Relaxed structures from a DFT study of atomic H adsorbed on Mo(110) precovered with 10.7 O per nm²

They can include metastable forms and reference structures, such as a clean host or a free molecule. Learned potentials proposed many of the starting structures, and made any amorphous part.

A slab (HMo64O12), relaxed in rev-vdW-DF2 with the first 32 atoms held:
77
Lattice="10.9074 0 0 -3.6358 10.2836 0 0 0 20" pbc="T T F"
Mo 0 0 6
Mo 2.727 0 6
Mo 5.454 0 6
Mo 8.181 0 6
Mo -0.909 2.571 6
Mo 1.818 2.571 6
Mo 4.545 2.571 6
Mo 7.272 2.571 6
Mo -1.818 5.142 6
Mo 0.909 5.142 6
Mo 3.636 5.142 6
Mo 6.363 5.142 6
Mo -2.727 7.713 6
Mo 0 7.713 6
Mo 2.727 7.713 6
Mo 5.454 7.713 6
Mo 0.909 1.285 8.226
Mo 3.636 1.285 8.226
Mo 6.363 1.285 8.226
Mo 9.089 1.285 8.226
Mo 0 3.856 8.226
Mo 2.727 3.856 8.226
Mo 5.454 3.856 8.226
Mo 8.181 3.856 8.226
Mo -0.909 6.427 8.226
Mo 1.818 6.427 8.226
Mo 4.545 6.427 8.226
Mo 7.272 6.427 8.226
Mo -1.818 8.998 8.226
Mo 0.909 8.998 8.226
Mo 3.636 8.998 8.226
Mo 6.363 8.998 8.226
Mo 4.537 2.603 10.448
Mo 0.969 5.11 10.45
Mo 3.632 5.174 10.45
Mo -0.896 10.267 10.443
Mo 5.442 0.017 10.482
Mo -0.877 2.507 10.473
Mo 1.861 2.542 10.453
Mo 7.273 2.549 10.497
Mo -1.765 5.072 10.49
Mo 6.371 5.122 10.489
Mo 8.202 7.643 10.464
Mo 0.04 7.694 10.487
Mo 2.727 7.736 10.462
Mo 5.463 7.714 10.459
Mo -3.606 10.226 10.468
Mo 4.551 10.275 10.465
Mo -0.717 6.155 12.629
Mo 1.015 0.886 12.703
Mo 9.195 1.142 12.737
Mo 6.38 1.401 12.688
Mo 3.63 1.544 12.675
Mo 0.134 3.422 12.668
Mo 5.496 3.951 12.674
Mo 2.727 4.133 12.696
Mo 7.391 6.288 12.739
Mo 4.651 6.515 12.679
Mo 1.932 6.672 12.722
Mo -1.77 8.614 12.684
Mo 6.43 8.856 12.733
Mo 3.691 9.108 12.704
Mo 0.825 9.245 12.713
Mo 8.323 3.76 12.751
O 0.857 5.133 13.632
O 1.961 2.497 13.67
O -0.774 10.157 13.669
H 3.269 5.761 13.812
O 10.504 0.187 13.938
O 7.651 0.452 13.908
O 9.617 2.771 13.936
O 6.797 2.994 13.875
O 8.791 5.391 13.892
O 5.905 5.519 13.91
O 7.783 7.908 13.943
O 4.96 8.113 13.927
O 2.13 8.322 13.865

A slab (HMo64O12), relaxed in rev-vdW-DF2 with the first 32 atoms held:
77
Lattice="10.9074 0 0 -3.6358 10.2836 0 0 0 20" pbc="T T F"
Mo 0 0 6
Mo 2.727 0 6
Mo 5.454 0 6
Mo 8.181 0 6
Mo -0.909 2.571 6
Mo 1.818 2.571 6
Mo 4.545 2.571 6
Mo 7.272 2.571 6
Mo -1.818 5.142 6
Mo 0.909 5.142 6
Mo 3.636 5.142 6
Mo 6.363 5.142 6
Mo -2.727 7.713 6
Mo 0 7.713 6
Mo 2.727 7.713 6
Mo 5.454 7.713 6
Mo 0.909 1.285 8.226
Mo 3.636 1.285 8.226
Mo 6.363 1.285 8.226
Mo 9.089 1.285 8.226
Mo 0 3.856 8.226
Mo 2.727 3.856 8.226
Mo 5.454 3.856 8.226
Mo 8.181 3.856 8.226
Mo -0.909 6.427 8.226
Mo 1.818 6.427 8.226
Mo 4.545 6.427 8.226
Mo 7.272 6.427 8.226
Mo -1.818 8.998 8.226
Mo 0.909 8.998 8.226
Mo 3.636 8.998 8.226
Mo 6.363 8.998 8.226
Mo 6.39 5.128 10.437
Mo -0.881 2.548 10.49
Mo 7.291 2.547 10.463
Mo 1.835 2.565 10.48
Mo 4.577 2.556 10.489
Mo -1.794 5.122 10.454
Mo 0.937 5.126 10.462
Mo 3.651 5.133 10.474
Mo 0.019 7.695 10.452
Mo 2.772 7.69 10.493
Mo 5.486 7.683 10.466
Mo 8.179 7.697 10.467
Mo -3.594 10.255 10.483
Mo -0.891 10.27 10.465
Mo 1.847 10.264 10.478
Mo 4.587 10.259 10.462
Mo -0.821 6.404 12.574
Mo 3.732 1.218 12.722
Mo 9.197 1.239 12.657
Mo 1.052 1.255 12.721
Mo 0.027 3.818 12.73
Mo 2.784 3.795 12.726
Mo 5.504 3.766 12.662
Mo 8.176 3.801 12.691
Mo 4.674 6.246 12.716
Mo 1.833 6.402 12.748
Mo 7.376 6.368 12.666
Mo 3.757 8.917 12.655
Mo -1.672 8.953 12.73
Mo 1.02 8.973 12.651
Mo 6.526 1.173 12.752
Mo 6.42 8.973 12.762
H 8.545 5.406 13.772
O 2.321 8.049 13.845
O 2.349 0.276 13.919
O 5.088 0.269 13.878
O 10.479 0.323 13.874
O 6.811 2.822 13.888
O 1.351 2.898 13.913
O 4.141 2.874 13.879
O 9.492 2.869 13.866
O 0.36 5.525 13.887
O 3.215 5.455 13.884
O 5.055 7.945 13.851
O 7.851 7.951 13.852

A slab (HMo64O12), relaxed in rev-vdW-DF2 with the first 32 atoms held:
77
Lattice="10.9074 0 0 -3.6358 10.2836 0 0 0 20" pbc="T T F"
Mo 0 0 6
Mo 2.727 0 6
Mo 5.454 0 6
Mo 8.181 0 6
Mo -0.909 2.571 6
Mo 1.818 2.571 6
Mo 4.545 2.571 6
Mo 7.272 2.571 6
Mo -1.818 5.142 6
Mo 0.909 5.142 6
Mo 3.636 5.142 6
Mo 6.363 5.142 6
Mo -2.727 7.713 6
Mo 0 7.713 6
Mo 2.727 7.713 6
Mo 5.454 7.713 6
Mo 0.909 1.285 8.226
Mo 3.636 1.285 8.226
Mo 6.363 1.285 8.226
Mo 9.089 1.285 8.226
Mo 0 3.856 8.226
Mo 2.727 3.856 8.226
Mo 5.454 3.856 8.226
Mo 8.181 3.856 8.226
Mo -0.909 6.427 8.226
Mo 1.818 6.427 8.226
Mo 4.545 6.427 8.226
Mo 7.272 6.427 8.226
Mo -1.818 8.998 8.226
Mo 0.909 8.998 8.226
Mo 3.636 8.998 8.226
Mo 6.363 8.998 8.226
Mo -0.879 2.521 10.435
Mo 7.269 10.28 10.431
Mo 2.732 0.005 10.459
Mo 7.316 2.544 10.486
Mo 1.807 2.573 10.466
Mo 4.542 2.563 10.486
Mo -1.757 5.107 10.475
Mo 0.946 5.133 10.464
Mo 3.659 5.139 10.473
Mo 6.418 5.121 10.496
Mo -2.709 7.708 10.485
Mo 0.016 7.704 10.483
Mo 2.728 7.717 10.47
Mo 5.478 7.691 10.479
Mo 1.832 10.267 10.459
Mo 4.529 10.268 10.459
Mo 3.622 1.259 12.588
Mo 5.602 3.848 12.649
Mo 6.366 8.898 12.641
Mo 9.081 1.009 12.701
Mo 0.848 1.266 12.655
Mo 6.34 1.258 12.743
Mo 8.427 3.693 12.665
Mo 0.192 3.994 12.684
Mo -0.784 6.417 12.68
Mo 1.972 6.441 12.718
Mo 4.667 6.396 12.726
Mo 3.642 8.906 12.716
Mo -1.869 8.98 12.664
Mo 2.959 3.894 12.822
Mo 7.441 6.292 12.754
Mo 0.871 9.005 12.759
O -0.746 2.464 13.667
O 2.26 2.273 13.784
O 6.914 2.913 13.834
H 8.702 5.349 13.774
O 7.688 8.004 13.85
O 7.683 0.281 13.913
O 4.87 0.413 13.893
O 5.989 5.423 13.888
O 0.516 5.519 13.918
O 3.278 5.47 13.949
O 5.019 8.034 13.897
O -0.565 8.064 13.876
O 2.209 8.07 13.936

A slab (HMo64O12), relaxed in rev-vdW-DF2 with the first 32 atoms held:
77
Lattice="10.9074 0 0 -3.6358 10.2836 0 0 0 20" pbc="T T F"
Mo 0 0 6
Mo 2.727 0 6
Mo 5.454 0 6
Mo 8.181 0 6
Mo -0.909 2.571 6
Mo 1.818 2.571 6
Mo 4.545 2.571 6
Mo 7.272 2.571 6
Mo -1.818 5.142 6
Mo 0.909 5.142 6
Mo 3.636 5.142 6
Mo 6.363 5.142 6
Mo -2.727 7.713 6
Mo 0 7.713 6
Mo 2.727 7.713 6
Mo 5.454 7.713 6
Mo 0.909 1.285 8.226
Mo 3.636 1.285 8.226
Mo 6.363 1.285 8.226
Mo 9.089 1.285 8.226
Mo 0 3.856 8.226
Mo 2.727 3.856 8.226
Mo 5.454 3.856 8.226
Mo 8.181 3.856 8.226
Mo -0.909 6.427 8.226
Mo 1.818 6.427 8.226
Mo 4.545 6.427 8.226
Mo 7.272 6.427 8.226
Mo -1.818 8.998 8.226
Mo 0.909 8.998 8.226
Mo 3.636 8.998 8.226
Mo 6.363 8.998 8.226
Mo -2.705 7.683 10.436
Mo 2.731 7.713 10.437
Mo 5.489 7.697 10.447
Mo 8.175 0.002 10.489
Mo 4.583 2.547 10.486
Mo -0.898 2.564 10.468
Mo 1.85 2.552 10.498
Mo 7.286 2.56 10.48
Mo -1.814 5.14 10.457
Mo 0.93 5.131 10.471
Mo 3.662 5.137 10.486
Mo 6.388 5.132 10.464
Mo -0.01 7.707 10.463
Mo 1.835 10.243 10.464
Mo -0.878 10.254 10.477
Mo 7.267 10.275 10.472
Mo 1.846 6.375 12.636
Mo 6.411 8.925 12.563
Mo 3.798 1.24 12.742
Mo 0.992 1.299 12.651
Mo 6.459 1.288 12.713
Mo 2.807 3.769 12.734
Mo 5.524 3.779 12.727
Mo 8.262 3.796 12.662
Mo 0.052 3.873 12.731
Mo -0.87 6.403 12.657
Mo 4.52 6.372 12.654
Mo 3.718 8.927 12.667
Mo -1.79 9.009 12.712
Mo 9.323 1.278 12.837
Mo 7.272 6.389 12.758
Mo 0.992 8.864 12.756
H 8.574 5.464 13.775
O 2.317 9.943 13.826
O 5.124 9.918 13.814
O 2.333 0.374 13.853
O 4.123 2.845 13.933
O 6.886 2.83 13.891
O 1.353 2.884 13.892
O 9.573 2.904 13.928
O 0.437 5.526 13.877
O 3.127 5.477 13.858
O 5.843 5.474 13.872
O -0.436 8.045 13.871
O 7.658 8.077 13.865

A slab (Mo64O12), relaxed in rev-vdW-DF2 with the first 32 atoms held:
76
Lattice="10.9074 0 0 -3.6358 10.2836 0 0 0 20" pbc="T T F"
Mo 0 0 6
Mo 2.727 0 6
Mo 5.454 0 6
Mo 8.181 0 6
Mo -0.909 2.571 6
Mo 1.818 2.571 6
Mo 4.545 2.571 6
Mo 7.272 2.571 6
Mo -1.818 5.142 6
Mo 0.909 5.142 6
Mo 3.636 5.142 6
Mo 6.363 5.142 6
Mo -2.727 7.713 6
Mo 0 7.713 6
Mo 2.727 7.713 6
Mo 5.454 7.713 6
Mo 0.909 1.285 8.226
Mo 3.636 1.285 8.226
Mo 6.363 1.285 8.226
Mo 9.089 1.285 8.226
Mo 0 3.856 8.226
Mo 2.727 3.856 8.226
Mo 5.454 3.856 8.226
Mo 8.181 3.856 8.226
Mo -0.909 6.427 8.226
Mo 1.818 6.427 8.226
Mo 4.545 6.427 8.226
Mo 7.272 6.427 8.226
Mo -1.818 8.998 8.226
Mo 0.909 8.998 8.226
Mo 3.636 8.998 8.226
Mo 6.363 8.998 8.226
Mo -1.794 5.13 10.449
Mo 6.378 5.118 10.42
Mo -0.881 2.55 10.493
Mo 1.831 2.57 10.479
Mo 4.569 2.558 10.489
Mo 7.298 2.557 10.476
Mo 0.931 5.13 10.468
Mo 3.644 5.134 10.47
Mo 0.017 7.703 10.457
Mo 2.774 7.69 10.495
Mo 5.489 7.677 10.47
Mo 8.178 7.699 10.459
Mo -3.595 10.254 10.485
Mo -0.89 10.278 10.459
Mo 1.852 10.274 10.482
Mo 4.599 10.255 10.47
Mo 7.36 6.348 12.645
Mo -0.855 6.417 12.568
Mo 1.03 8.989 12.647
Mo 3.729 1.234 12.724
Mo 9.194 1.222 12.664
Mo 1.052 1.266 12.717
Mo 2.762 3.801 12.728
Mo 5.49 3.765 12.656
Mo 8.155 3.809 12.673
Mo 4.668 6.227 12.701
Mo 3.777 8.913 12.664
Mo -1.657 8.988 12.717
Mo 6.518 1.153 12.755
Mo -0.015 3.856 12.755
Mo 1.816 6.412 12.752
Mo 6.444 8.972 12.788
O 7.982 7.832 13.829
O 5.082 7.929 13.845
O 2.329 8.062 13.844
O 2.346 0.289 13.923
O 5.079 0.277 13.887
O 10.485 0.317 13.884
O 6.817 2.827 13.865
O 1.322 2.914 13.913
O 4.129 2.886 13.883
O 9.466 2.876 13.857
O 3.198 5.465 13.879
O 0.336 5.552 13.895
